Relaxed structures: In(101) on PbWO4(101) (scheelite structure)

The metal film is strained to fit the substrate, and the learned potential PET-MAD placed it. DFT then relaxed the substrate's upper half and the film's two nearest planes, with the rest of the film rigid.

The strained film alone (32 In atoms), relaxed in r2SCAN+rVV10:
32
Lattice="2.0925 5.0349 0 -12.1148 5.0349 0 0 0 31.0653" pbc="T T F"
In -0.097 4.995 16.831
In 0.389 1.849 16.876
In -8.665 5.631 16.875
In -6.117 7.529 16.93
In -2.634 3.103 16.982
In -5.671 4.384 16.989
In -3.112 6.279 17.005
In -9.159 8.772 17.043
In -0.27 0.272 19.666
In -3.258 1.498 19.687
In -6.314 2.776 19.707
In -0.697 3.415 19.661
In -9.328 4.048 19.699
In -3.746 4.654 19.716
In -6.787 5.935 19.696
In -9.817 7.166 19.693
In -1.348 1.834 22.458
In -4.376 3.093 22.458
In 1.213 3.723 22.458
In -7.405 4.352 22.458
In -1.816 4.981 22.458
In -10.434 5.611 22.458
In -4.845 6.24 22.458
In -7.873 7.499 22.458
In 0.334 2.024 25.157
In -2.694 3.283 25.157
In -5.723 4.541 25.157
In -0.134 5.171 25.157
In -8.752 5.8 25.157
In -3.163 6.429 25.157
In -6.191 7.688 25.157
In -9.22 8.947 25.157

The substrate's slab alone (32 O, 8 Pb and 8 W atoms), relaxed in r2SCAN+rVV10:
48
Lattice="2.0925 5.0349 0 -12.1148 5.0349 0 0 0 31.0653" pbc="T T F"
O -6.89 3.898 5.5
O 0.214 3.898 5.5
Pb -4.394 4.64 5.634
Pb -9.405 9.675 5.634
O -2.516 3.131 6.036
O -7.527 8.166 6.036
O -9.449 5.927 6.412
O -2.346 5.927 6.412
W -0.858 3.158 6.676
W -5.869 8.193 6.676
O -0.282 1.444 6.914
O -5.293 6.479 6.914
O -4.953 3.486 7.589
O -9.964 8.52 7.589
W -9.384 6.827 7.921
W -2.28 6.827 7.921
O -7.85 4.036 8.241
O -0.746 4.036 8.241
O -2.745 1.899 8.644
O -7.756 6.934 8.644
O -10.404 5.908 9.067
O -3.301 5.908 9.067
Pb -0.826 0.343 9.182
Pb -5.837 5.378 9.182
Pb -9.306 3.912 10.389
Pb -2.202 3.912 10.389
O -4.782 3.238 10.479
O -9.793 8.273 10.479
O -0.352 2.3 10.931
O -5.363 7.335 10.931
O -7.333 5.199 11.332
O -0.23 5.199 11.332
W -10.826 7.417 11.645
W -3.722 7.417 11.645
O -10.252 5.724 11.99
O -3.148 5.724 11.99
O -2.772 2.765 12.655
O -7.783 7.8 12.655
W -2.192 1.058 12.89
W -7.203 6.093 12.89
O -5.709 3.324 13.132
O -10.72 8.359 13.132
O -0.526 1.087 13.52
O -5.537 6.121 13.52
Pb -10.817 4.576 13.933
Pb -3.713 4.576 13.933
O -8.264 5.353 14.068
O -1.161 5.353 14.068

The strained film alone (32 In atoms), relaxed in r2SCAN+rVV10:
32
Lattice="2.0925 5.0349 0 -12.1148 5.0349 0 0 0 31.0653" pbc="T T F"
In 0.678 2.394 16.143
In -2.35 3.653 16.143
In -5.379 4.911 16.143
In 0.21 5.541 16.143
In -8.408 6.17 16.143
In -2.819 6.799 16.143
In -5.847 8.058 16.143
In -8.876 9.317 16.143
In -0.097 0.678 18.893
In -3.125 1.936 18.893
In -6.154 3.195 18.893
In -0.565 3.825 18.893
In -9.183 4.454 18.893
In -3.594 5.083 18.893
In -6.622 6.342 18.893
In -9.651 7.601 18.893
In -1.43 2.172 21.662
In -4.458 3.431 21.662
In 1.131 4.06 21.662
In -7.487 4.69 21.662
In -1.898 5.319 21.662
In -10.516 5.948 21.662
In -4.926 6.578 21.662
In -7.955 7.836 21.662
In 0.252 2.362 24.361
In -2.776 3.62 24.361
In -5.805 4.879 24.361
In -0.216 5.508 24.361
In -8.834 6.138 24.361
In -3.244 6.767 24.361
In -6.273 8.026 24.361
In -9.302 9.285 24.361
